Relaxed surfaces of Cs2Re2Ba3W3O20 (I41/a)

Miller indices refer to the conventional cell with roughly a = 5.7 Å, c = 67.0 Å. A slab's termination, or an adsorbate's site, needn't be the most stable one. Unless it was free, the lattice is the bulk crystal's, which may come from another functional.

A (001) slab (6 Ba, 4 Cs, 40 O, 4 Re and 6 W atoms), relaxed in r2SCAN:
60
Lattice="5.7361 0 0 0 5.7361 0 0 0 47.8902" pbc="T T F"
O 2.416 2.998 8.248
O 3.32 5.606 8.248
Cs 0 1.434 9
Re 2.868 4.302 9.273
O 4.235 3.792 10.219
O 1.502 4.813 10.219
O 4.114 0.697 11.496
O 1.622 2.171 11.496
W 2.868 1.434 12.52
Ba 0 4.302 12.494
O 2.104 0.12 13.48
O 3.632 2.748 13.48
O 4.996 0.15 14.599
O 0.741 2.718 14.599
W 0 1.434 15.596
Ba 2.868 4.302 15.587
O 1.286 0.69 16.59
O 4.45 2.178 16.59
O 1.317 3.53 17.689
O 4.42 5.074 17.689
W 0 4.302 18.641
Ba 2.868 1.434 18.697
O 4.998 3.061 19.668
O 0.738 5.543 19.668
O 2.393 2.939 21.011
O 3.343 5.666 21.011
Re 2.868 4.302 21.971
Cs 0 1.434 22.169
O 4.187 3.874 22.994
O 1.55 4.73 22.994
O 4.187 1.006 24.897
O 1.55 1.862 24.897
Cs 0 4.302 25.721
Re 2.868 1.434 25.919
O 2.393 0.071 26.879
O 3.343 2.797 26.879
O 4.998 0.193 28.223
O 0.738 2.675 28.223
W 0 1.434 29.25
Ba 2.868 4.302 29.193
O 1.317 0.662 30.202
O 4.42 2.206 30.202
O 1.286 3.558 31.3
O 4.45 5.046 31.3
Ba 2.868 1.434 32.303
W 0 4.302 32.294
O 4.996 3.018 33.291
O 0.741 5.586 33.291
O 2.104 2.988 34.41
O 3.632 5.616 34.41
Ba 0 1.434 35.396
W 2.868 4.302 35.37
O 4.114 3.565 36.394
O 1.622 5.039 36.394
O 4.235 0.924 37.671
O 1.502 1.944 37.671
Re 2.868 1.434 38.617
Cs 0 4.302 38.89
O 2.416 0.13 39.642
O 3.32 2.738 39.642

A (118) slab (18 Ba, 12 Cs, 120 O, 12 Re and 18 W atoms), relaxed in r2SCAN with the first 81 atoms held:
180
Lattice="8.1121 0 0 4.0561 37.1443 0 0 0 29.677" pbc="T T F"
Ba 3.042 2.642 12.465
W 7.098 2.642 12.465
O 7.827 15.178 12.488
O 4.689 20.059 12.564
O 10.524 33.707 12.577
O 7.726 7.042 12.742
O 1.399 4.773 12.886
O 7.483 18.68 12.876
Ba 9.126 36.108 12.933
O 2.491 0.035 13.025
O 4.519 23.272 13.036
O 10.799 25.495 12.987
W 5.07 36.155 12.956
O 7.729 10.533 13.16
Cs 7.098 32.096 13.24
O 6.305 29.034 13.306
Re 11.154 32.277 13.327
Re 5.07 27.838 13.427
O 9.92 31.081 13.448
Cs 9.126 28.019 13.514
O 4.44 12.438 13.594
O 9.677 22.936 13.729
O 11.706 36.843 13.718
W 3.042 23.96 13.798
Ba 7.098 24.008 13.821
O 5.425 34.62 13.767
O 4.685 4.291 13.878
O 2.657 18.198 13.868
O 4.442 15.929 14.012
O 7.479 2.912 14.19
O 5.7 26.408 14.177
O 4.342 7.793 14.266
W 5.07 20.329 14.289
Ba 9.126 20.329 14.289
O 6.504 21.391 14.381
O 3.836 28.483 14.441
O 2.412 9.84 14.587
O 9.754 15.619 14.652
Ba 7.098 16.65 14.757
W 3.042 16.697 14.78
O 3.672 32.572 14.915
O 8.771 34.072 14.897
O 6.37 13.957 15.004
Cs 9.126 12.638 15.064
O 5.451 18.807 15.144
O 3.636 21.058 15.067
Re 5.07 12.819 15.152
O 4.476 0.141 15.336
O 2.661 2.393 15.259
Re 3.042 8.381 15.251
Cs 7.098 8.561 15.339
O 1.742 7.243 15.399
O 3.397 24.272 15.506
O 8.496 25.772 15.487
Ba 1.014 4.55 15.645
W 5.07 4.502 15.622
O 6.47 5.581 15.751
O 5.701 11.36 15.815
O 8.333 29.861 15.962
O 5.664 36.953 16.021
W 3.042 0.871 16.114
Ba 7.098 0.871 16.114
O 3.771 13.407 16.137
O 8.745 18.288 16.213
O 6.468 31.936 16.226
O 3.67 5.271 16.39
O 5.455 3.001 16.535
O 3.427 16.908 16.524
O 6.743 23.724 16.636
Ba 5.07 34.336 16.582
W 9.126 34.383 16.605
O 8.575 21.501 16.685
O 10.603 35.408 16.674
O 3.673 8.762 16.808
Cs 11.154 30.325 16.888
O 10.361 27.262 16.955
Re 7.098 30.505 16.976
Re 9.126 26.067 17.075
O 5.864 29.31 17.096
O 8.496 10.666 17.243
Cs 5.07 26.247 17.163
O 8.431 29.865 8.238
O 8.645 33.524 8.401
O 6.311 35.075 8.449
O 8.994 21.69 9.071
Cs 11.56 33.977 9.403
Re 7.388 34.138 9.4
O 8.591 25.166 9.522
O 6.706 27.326 9.556
Re 9.415 29.775 9.635
O 10.628 31.011 9.574
O 10.225 28.231 9.747
O 8.324 14.427 9.848
Cs 5.48 29.893 9.823
O 5.601 24.699 10.022
O 6.496 32.817 10.09
W 7.075 25.758 10.241
O 0.763 5.925 10.317
Ba 2.974 25.686 10.299
O 8.47 17.717 10.4
O 6.716 20.033 10.36
O 8.222 9.778 10.503
W 9.258 22.083 10.725
Ba 5.271 22.151 10.735
O 8.132 35.089 10.664
O 2.61 23.153 10.765
O 6.28 11.728 11.045
O 5.586 17.453 10.978
O 8.409 30.016 11.022
W 7.051 18.477 11.139
Cs 5.131 14.509 11.245
Ba 2.953 18.31 11.244
O 2.323 15.686 11.287
O 4.69 35.751 11.296
Re 9.048 14.629 11.38
O 7.75 22.791 11.448
Cs 2.898 10.285 11.579
Re 7.002 10.267 11.607
O 9.742 20.566 11.575
O 0.451 2.011 11.704
O 6.606 4.16 11.687
O 5.737 9.067 11.705
O 4.417 27.554 11.843
O 1.507 13.082 11.902
W 1.071 6.293 11.979
O 7.388 25.989 11.983
O 2.559 7.301 12.057
Ba 5.306 6.371 12.167
O 5.659 1.543 12.313
O 4.282 31.628 12.32
O 6.41 16.408 17.333
Ba 2.943 22.232 17.359
O 9.501 32.858 17.431
O 7.635 35.057 17.356
O 0.678 2.555 17.462
O 5.554 21.238 17.508
W 7.106 22.211 17.488
O 3.44 1.133 17.835
O 9.806 24.652 17.814
O 8.265 14.159 17.865
W 9.186 18.606 17.924
Ba 5.182 18.685 17.871
O 8.378 5.934 17.975
O 2.531 19.683 18.041
O 7.877 26.698 18.068
Ba 2.688 14.858 18.206
W 6.785 15.022 18.439
O 4.769 32.338 18.376
O 6.637 8.085 18.519
O 5.334 13.963 18.479
O 7.786 30.822 18.535
O 2.311 12.176 18.713
O 9.595 17.087 18.733
O 7.736 19.278 18.673
O 6.471 0.64 18.818
Cs 5.17 10.936 18.829
Re 9.199 10.936 18.805
O 4.367 35.533 18.964
Re 7.161 6.53 19.064
O 7.54 22.644 19.102
W 1.047 2.743 19.217
Ba 5.129 2.889 19.157
O 5.74 5.516 19.158
Cs 2.962 6.705 19.166
O 2.514 3.751 19.431
O 1.864 9.497 19.35
O 9.498 35.209 19.644
Ba 6.841 36.202 19.65
W 10.979 36.263 19.673
O 7.727 3.501 19.932
O 7.962 11.366 19.915
O 1.348 1.178 19.989
O 7.001 15.658 20.032
W 5.029 32.562 20.131
Ba 9.046 32.719 20.083
O 6.472 33.678 20.381
O 7.876 6.738 20.6
O 5.471 31.023 20.786
O 11.554 33.035 20.821
O 11.253 36.658 21.325

A (118) slab (30 Ba, 20 Cs, 200 O, 20 Re and 30 W atoms), relaxed in r2SCAN with the first 81 atoms held:
300
Lattice="8.1121 0 0 4.0561 37.1443 0 0 0 36.9743" pbc="T T F"
W 3.042 0.871 16.114
Ba 7.098 0.871 16.114
O 3.771 13.407 16.137
O 8.745 18.288 16.213
O 6.468 31.936 16.226
O 3.67 5.271 16.39
O 5.455 3.001 16.535
O 3.427 16.908 16.524
O 6.743 23.724 16.636
Ba 5.07 34.336 16.582
W 9.126 34.383 16.605
O 8.575 21.501 16.685
O 10.603 35.408 16.674
O 3.673 8.762 16.808
Cs 11.154 30.325 16.888
O 10.361 27.262 16.955
Re 7.098 30.505 16.976
Re 9.126 26.067 17.075
O 5.864 29.31 17.096
O 8.496 10.666 17.243
Cs 5.07 26.247 17.163
O 5.621 21.164 17.377
W 7.098 22.189 17.447
O 9.481 32.849 17.416
O 7.649 35.071 17.367
O 0.629 2.52 17.527
O 6.713 16.427 17.516
Ba 3.042 22.236 17.47
O 8.498 14.157 17.661
O 3.423 1.14 17.838
O 9.756 24.636 17.825
O 8.398 6.021 17.914
Ba 5.07 18.557 17.938
W 9.126 18.557 17.938
O 2.448 19.619 18.03
O 7.892 26.712 18.089
O 6.468 8.068 18.236
O 5.698 13.847 18.3
Ba 3.042 14.878 18.406
W 7.098 14.925 18.429
O 4.715 32.3 18.546
O 7.728 30.801 18.564
Cs 5.07 10.867 18.713
O 2.314 12.185 18.653
O 7.692 19.286 18.716
Re 9.126 11.047 18.8
O 9.507 17.035 18.793
O 6.717 0.621 18.907
Re 7.098 6.609 18.9
O 5.799 5.471 19.047
Cs 3.042 6.789 18.987
O 4.476 35.514 18.984
O 4.44 24 19.136
O 7.453 22.501 19.154
W 1.014 2.731 19.271
Ba 5.07 2.778 19.294
O 2.414 3.809 19.4
O 1.645 9.588 19.464
O 4.276 28.089 19.611
O 9.72 35.181 19.67
O 7.827 11.635 19.786
Ba 7.098 36.243 19.762
W 11.154 36.243 19.762
O 4.689 16.516 19.862
O 10.524 30.164 19.875
O 7.726 3.499 20.039
O 1.399 1.23 20.184
O 7.483 15.137 20.173
Ba 9.126 32.564 20.23
O 4.519 19.729 20.333
O 2.687 21.952 20.284
W 5.07 32.612 20.253
O 6.547 33.636 20.323
O 7.729 6.99 20.457
Cs 7.098 28.553 20.537
O 6.305 25.491 20.604
Re 11.154 28.734 20.625
Re 5.07 24.295 20.724
O 9.92 27.538 20.745
Cs 9.126 24.476 20.812
O 4.44 8.895 20.892
O 8.427 29.779 8.139
O 8.599 33.672 8.426
O 6.271 35.225 8.557
O 8.971 21.693 9.127
Cs 11.518 33.967 9.349
O 10.679 30.957 9.353
Re 7.318 34.199 9.447
Re 9.442 29.754 9.517
O 8.594 25.134 9.58
O 6.714 27.296 9.583
O 8.215 14.556 9.731
O 10.216 28.202 9.71
Cs 5.5 29.871 9.761
O 5.597 24.671 10.024
O 6.407 32.82 9.986
O 8.113 9.898 10.228
Ba 2.979 25.645 10.303
W 7.066 25.726 10.274
O 1.249 5.609 10.413
O 8.453 17.678 10.504
O 6.731 20.015 10.457
O 5.947 11.631 10.73
Ba 5.282 22.134 10.804
W 9.252 22.07 10.782
O 2.627 23.111 10.819
O 8.028 35.017 10.816
O 8.477 30.103 10.912
O 5.556 17.442 10.989
O 2.344 15.672 11.125
Cs 5.122 14.498 11.189
Re 9.009 14.698 11.236
W 7.023 18.444 11.218
Re 6.842 10.279 11.319
Ba 2.944 18.297 11.263
Cs 2.807 10.246 11.419
O 4.721 35.541 11.391
O 5.72 8.953 11.464
O 7.756 22.8 11.508
O 9.697 20.534 11.617
O 6.636 4.11 11.714
O 9.515 13.113 11.703
O 0.346 1.899 11.807
O 4.347 27.568 11.818
W 1.36 6.202 12.035
O 7.337 25.964 12.021
O 2.812 7.257 12.114
Ba 5.455 6.335 12.258
O 4.253 31.548 12.278
O 5.569 1.506 12.388
O 7.863 15.266 12.414
O 10.439 33.595 12.442
Ba 2.913 2.527 12.525
W 7.009 2.59 12.54
O 7.975 7.078 12.53
O 4.624 20.039 12.596
O 7.527 10.662 12.864
O 2.509 0.009 12.98
O 7.384 18.614 12.979
O 10.774 25.458 12.973
W 5.11 36.074 13.01
Ba 9.154 36.067 13.049
O 1.645 4.775 13.112
O 4.579 23.284 13.09
Cs 7.134 32.157 13.082
O 6.307 29.03 13.207
Re 11.127 32.23 13.269
Re 5.03 27.884 13.384
Cs 9.129 28.058 13.353
O 4.266 12.546 13.506
O 9.914 31.036 13.515
O 9.723 22.889 13.739
W 3.062 23.939 13.806
O 11.717 36.731 13.766
O 4.626 4.234 13.878
O 2.585 18.125 13.861
Ba 7.132 24.015 13.887
O 5.594 34.627 13.913
O 4.39 15.873 13.997
O 5.592 26.453 14.183
O 7.403 2.887 14.271
W 5.049 20.295 14.312
Ba 9.094 20.297 14.31
O 4.561 7.797 14.353
O 6.487 21.354 14.382
O 3.826 28.604 14.384
O 2.576 9.831 14.473
O 9.728 15.563 14.735
W 3.012 16.646 14.8
Ba 7.081 16.6 14.774
O 3.663 32.647 14.821
Cs 9.121 12.628 14.865
O 6.34 13.883 14.918
O 8.781 34.067 14.894
Re 4.985 12.808 15.052
O 3.628 21.039 15.098
O 2.653 2.381 15.235
Re 3.17 8.384 15.206
Cs 7.289 8.654 15.245
O 5.403 18.766 15.166
O 4.476 0.129 15.349
O 1.867 7.244 15.271
O 3.378 24.28 15.512
O 8.5 25.791 15.482
W 5.054 4.487 15.603
O 6.445 5.594 15.63
O 5.559 11.291 15.638
Ba 1.005 4.541 15.678
O 8.33 29.851 15.966
O 5.668 36.958 16.028
O 9.694 19.403 21.042
O 11.705 33.296 21.018
O 2.607 14.647 21.109
W 3.056 20.428 21.105
Ba 7.133 20.514 21.126
O 5.425 31.072 21.056
O 4.634 0.808 21.161
O 4.379 12.401 21.308
Ba 9.095 16.804 21.548
O 5.696 22.878 21.508
O 11.529 36.537 21.483
O 4.357 4.259 21.638
W 5.06 16.83 21.575
O 6.489 17.889 21.657
O 3.835 24.966 21.72
Ba 7.068 13.133 22.014
O 2.56 6.384 22.074
O 1.618 12.07 22.101
W 3 13.191 22.089
O 3.667 29.01 22.219
O 8.785 30.535 22.187
O 3.611 17.55 22.337
O 6.211 10.439 22.431
Cs 8.901 9.014 22.457
Re 4.922 9.283 22.497
O 5.458 15.328 22.459
O 6.735 36.045 22.524
O 8.519 33.774 22.601
Re 3.122 4.874 22.689
O 1.764 3.8 22.809
O 3.433 20.74 22.811
W 5.072 1.039 22.888
Ba 1.015 1.085 22.921
Cs 7.104 5.05 22.852
O 8.699 22.133 22.888
O 6.476 2.11 22.956
O 5.533 7.846 23.238
O 3.517 9.855 23.336
O 8.284 26.098 23.335
O 5.659 33.457 23.321
O 8.815 14.779 23.396
W 7.095 34.519 23.381
Ba 11.167 34.525 23.381
O 6.619 28.323 23.52
O 3.707 1.802 23.721
O 3.452 13.477 23.803
O 6.602 20.21 23.756
Ba 5.018 30.783 23.811
O 9.549 36.69 23.804
O 8.547 18.047 23.9
W 9.085 30.891 23.893
O 10.525 31.955 23.963
O 3.812 5.152 24.246
O 10.51 23.773 24.299
Cs 3.003 26.781 24.284
Re 7.134 26.889 24.348
Re 9.318 22.533 24.462
O 6.432 12.913 24.574
Ba 2.935 18.719 24.613
Cs 5.203 22.675 24.649
O 5.808 25.807 24.569
O 7.558 31.524 24.609
O 5.535 17.722 24.744
W 7.047 18.742 24.659
O 9.514 29.39 24.74
O 4.741 36.222 24.713
O 8.696 7.011 24.847
W 9.184 15.086 25.131
O 7.509 34.786 25.098
O 8.21 10.605 25.164
Ba 5.169 15.172 25.157
O 8.324 2.414 25.286
O 2.514 16.166 25.305
O 10.035 21.174 25.27
Ba 2.618 11.35 25.412
O 8.039 23.154 25.422
O 5.26 10.428 25.561
O 4.83 28.828 25.625
W 6.711 11.484 25.651
O 7.725 15.777 25.843
O 7.905 27.245 25.861
O 6.689 4.573 26.006
O 9.541 13.567 25.964
O 10.53 34.299 26.074
O 2.365 8.745 26.247
O 7.46 19.27 26.25
O 4.333 32.01 26.185
Cs 5.277 7.447 26.298
Re 1.252 7.411 26.395
Ba 9.174 36.543 26.409
Re 7.181 2.982 26.468
Cs 2.946 3.193 26.542
W 5.093 36.395 26.474
O 5.725 2.021 26.572
O 2.508 0.244 26.708
O 9.461 31.723 26.883
Ba 6.799 32.698 26.886
W 10.958 32.757 26.905
O 2.153 6.07 27.002
O 7.719 0.021 27.183
O 5.372 34.821 27.234
O 6.813 12.073 27.274
W 5.042 29.051 27.387
Ba 9.032 29.232 27.374
O 8.084 7.791 27.474
O 6.458 30.186 27.671
O 7.976 3.114 27.974
O 5.502 27.516 28.041
O 3.437 29.498 28.055
O 11.255 33.123 28.559

A (105) slab (12 Ba, 8 Cs, 80 O, 8 Re and 12 W atoms), relaxed in r2SCAN with the first 54 atoms held:
120
Lattice="5.7361 0 0 -2.8681 36.3609 0 0 0 25.7909" pbc="T T F"
Re 4.302 4.489 10.799
O 2.983 5.597 10.81
W -1.434 19.047 10.805
W -1.434 33.857 10.919
O 0.695 1.886 11.032
W 1.434 12.306 11.033
Re 1.434 26.864 11.039
O 0.07 27.932 10.982
O -1.861 23.655 11.096
O 0.69 16.651 11.173
O 0.662 31.408 11.3
O 3.828 9.593 11.353
O -0.115 5.261 11.595
O 3.53 17.653 11.639
O 3.828 3.07 11.674
O -2.178 32.436 11.705
O 0.695 10.873 11.768
O 1.007 25.404 11.847
O -0.193 19.699 11.888
O 2.798 27.559 11.852
O -0.151 34.479 11.996
Ba 4.302 0.35 12.143
O 2.75 12.876 12.117
Ba 4.302 15.111 12.237
Cs 1.434 22.288 12.196
Cs 1.434 7.934 12.277
Ba -1.434 29.873 12.33
Cs 1.434 3.542 13.514
Ba 1.434 17.964 13.461
Ba 4.302 11.127 13.648
Cs -1.434 25.549 13.595
Ba 1.434 32.726 13.554
O -2.75 34.961 13.673
O 0.151 13.358 13.795
O 2.938 20.278 13.939
O -1.007 22.433 13.944
O 0.193 28.138 13.903
O 2.173 0.603 14.022
O 4.776 8.406 14.117
O 2.178 15.401 14.086
O 2.983 6.215 14.196
O 2.206 30.184 14.152
O 4.776 1.883 14.438
O -0.662 16.429 14.491
O -0.69 31.186 14.618
O 1.861 24.182 14.695
O 2.173 9.59 14.759
O -0.07 19.905 14.809
Re -1.434 20.973 14.752
W -1.434 35.531 14.758
W 1.434 13.98 14.872
O -0.115 5.879 14.981
Re 4.302 6.987 14.992
W 1.434 28.79 14.986
Cs 1.472 5.718 8.297
Cs -1.416 28.12 8.279
O 0.388 0.58 8.383
O 0.275 15.428 8.523
Ba 1.437 20.124 8.649
O -1.099 24.752 8.628
O 0.476 30.238 8.629
Ba 1.502 34.981 8.55
O 2.019 2.932 8.72
Ba 4.334 13.33 8.68
O 2.829 22.597 8.657
O 2.071 17.67 8.802
O 2.906 8.623 8.875
O 4.819 10.72 8.878
O 2.164 32.546 8.985
O 4.748 4.2 9.16
O -0.711 18.799 9.195
O -0.191 22.182 9.344
O -0.697 33.575 9.343
Re -1.524 23.303 9.436
O 1.883 26.485 9.422
W 1.483 1.45 9.49
O 2.157 11.949 9.453
O -0.23 8.092 9.648
W 1.438 16.213 9.603
Re 4.263 9.283 9.696
O 2.932 0.401 9.825
W 1.54 31.065 9.753
O 2.806 15.07 9.858
O 2.875 29.919 10.086
O 3.031 20.288 10.606
O 0.107 13.495 10.74
O -2.737 35.072 10.701
O 2.737 12.765 15.09
O -0.107 34.342 15.051
O 2.705 27.549 15.185
O 2.861 17.918 15.705
O 2.931 32.767 15.933
O -0.064 11.075 15.966
W 4.196 16.772 16.037
Re 4.341 2.194 16.095
O 3.098 3.384 16.143
W -1.438 31.624 16.188
W 1.385 10.026 16.301
O -2.157 35.888 16.338
O 0.697 14.262 16.448
O 3.853 21.352 16.369
Re 1.524 24.534 16.355
O 0.191 25.655 16.447
O 3.856 7.276 16.631
O 0.711 29.038 16.596
O 3.572 15.291 16.806
O 3.785 0.756 16.913
O -0.038 2.853 16.915
O -2.071 30.167 16.989
O 0.849 8.544 17.071
O 2.907 25.24 17.134
Ba -1.437 27.713 17.142
Ba 1.402 34.507 17.111
Ba 4.234 12.856 17.241
O -0.476 17.599 17.162
O 1.099 23.085 17.162
O -0.275 32.409 17.268
O 2.48 10.896 17.408
Cs 1.396 5.758 17.494
Cs 1.416 19.717 17.512
